Relaxed surfaces of CaIn2O4 (Fd-3m)

Miller indices refer to the conventional cell with roughly a = 9.2 Å. A slab's termination, or an adsorbate's site, needn't be the most stable one. Unless it was free, the lattice is the bulk crystal's, which may come from another functional.

A (331) slab (10 Ca, 20 In and 40 O atoms), relaxed in r2SCAN with the first 28 atoms held:
70
Lattice="6.5619 0 0 3.281 14.3014 0 0 0 25.7223" pbc="T T F"
O 3.097 7.653 10.94
O 6.746 7.653 10.94
O 4.921 0.545 11.119
O 1.64 0.292 11.178
Ca 4.921 6.398 11.236
In 4.921 12.42 11.502
Ca 1.64 4.14 11.768
O 4.921 10.246 11.825
O 8.202 9.993 11.885
O 3.465 2.884 12.064
O 6.378 2.884 12.064
In 3.281 0.753 12.566
In 6.562 0.753 12.566
In 8.202 7.903 12.566
O 3.465 12.922 13.069
O 6.378 12.922 13.069
O 1.64 5.814 13.248
O 4.921 5.561 13.307
Ca 8.202 11.667 13.365
In 4.921 3.387 13.631
Ca 4.921 9.409 13.897
O 1.64 0.96 14.014
O 4.921 1.213 13.954
O 3.097 8.153 14.193
O 6.746 8.153 14.193
In 3.281 6.022 14.695
In 6.562 6.022 14.695
In 4.921 13.172 14.695
Ca 4.921 7.796 7.674
O 4.921 13.572 7.737
O 3.232 6.464 7.89
O 6.611 6.464 7.89
In 4.921 11.769 8.477
In 3.272 4.554 8.584
In 6.571 4.554 8.584
O 3.356 2.559 8.846
O 6.487 2.559 8.846
O 4.921 9.71 8.829
Ca 1.64 1.106 8.999
O 8.202 9.323 9.037
In 8.202 7.23 9.274
Ca 8.202 13.179 9.677
O 1.64 5.099 9.775
O 4.921 4.708 9.858
O 3.399 11.91 9.981
O 6.444 11.91 9.981
In 4.921 2.586 10.439
In 3.248 9.772 10.453
In 6.595 9.772 10.453
O 3.42 3.889 15.109
O 6.423 3.889 15.109
O 4.921 11.111 15.23
O 8.202 10.829 15.494
Ca 1.64 2.59 15.718
In 8.202 8.565 15.895
O 1.64 6.445 16.042
Ca 4.921 0.511 16.183
O 4.921 6.1 16.281
O 3.365 13.294 16.271
O 6.478 13.294 16.271
In 4.921 4.035 16.662
In 3.37 11.183 16.713
In 6.473 11.183 16.713
O 3.249 9.178 17.167
O 6.594 9.178 17.167
O 4.921 2.272 17.436
O 1.64 1.448 17.546
Ca 4.921 7.919 17.606
In 4.921 13.835 17.727
O 4.921 11.813 18.138

A (210) slab (10 Ca, 20 In and 40 O atoms), relaxed in r2SCAN with the first 25 atoms held:
70
Lattice="9.28 0 0 -4.64 10.3753 0 0 0 25.6277" pbc="T T F"
O 4.51 9.396 10.855
Ca 5.8 2.594 11.199
O -0.13 6.167 11.544
In 0 1.038 11.718
O 2.19 1.212 11.66
In -2.32 6.225 11.718
O 7.09 0.863 11.776
O 4.77 6.283 11.893
Ca -1.16 9.857 12.237
O 0.13 3.054 12.581
O 2.45 8.475 12.698
In 2.32 3.113 12.756
O -2.45 8.126 12.814
In 4.64 8.3 12.756
O 4.51 3.171 12.93
Ca 1.16 6.744 13.275
O 4.51 10.317 13.619
O 6.83 5.362 13.735
In 6.96 0 13.793
In 4.64 5.188 13.793
O 2.45 5.013 13.851
O 4.77 0.058 13.968
Ca -1.16 3.631 14.312
O 4.77 7.205 14.657
O 2.45 2.249 14.773
O 6.901 3.621 7.551
Ca 7.886 1.873 8.078
O 2.537 0.159 8.61
In -2.347 5.324 8.625
O 5.193 6.443 8.573
O 6.63 0.179 8.729
O -0.183 5.361 8.787
In 4.592 0.273 8.877
Ca -3.504 8.629 9.074
O 4.333 2.202 9.591
In 2.272 2.033 9.696
O 0.128 2.131 9.749
In 0.154 7.225 9.748
O 2.196 7.458 9.717
O -1.954 7.314 9.839
Ca 3.568 5.756 9.946
O 0.159 9.298 10.512
In 0 4.187 10.601
In 2.356 9.365 10.581
O 2.169 3.989 10.711
O 7.071 4.356 10.656
O 6.826 1.917 14.846
In 4.629 2.062 14.819
In -2.306 7.234 14.753
O -0.118 7.415 14.96
Ca 1.117 0.509 15.402
O 4.512 4.097 15.752
In 2.391 4.193 15.782
In -0.042 9.382 15.939
O 2.18 9.494 15.926
O -2.287 9.074 15.975
O 0.28 4.104 16.164
Ca 3.575 7.747 16.555
O 4.723 0.981 16.709
O -1.909 6.036 16.664
In 0.193 6.294 16.745
In 6.819 1.088 16.842
O 2.224 5.981 16.884
O -0.321 1.046 17.088
Ca 5.676 4.857 17.508
In -0.336 2.968 17.802
In -2.316 7.89 17.758
O -0.275 8.111 17.807
O 6.915 2.979 17.929
O 5.157 7.141 18.087
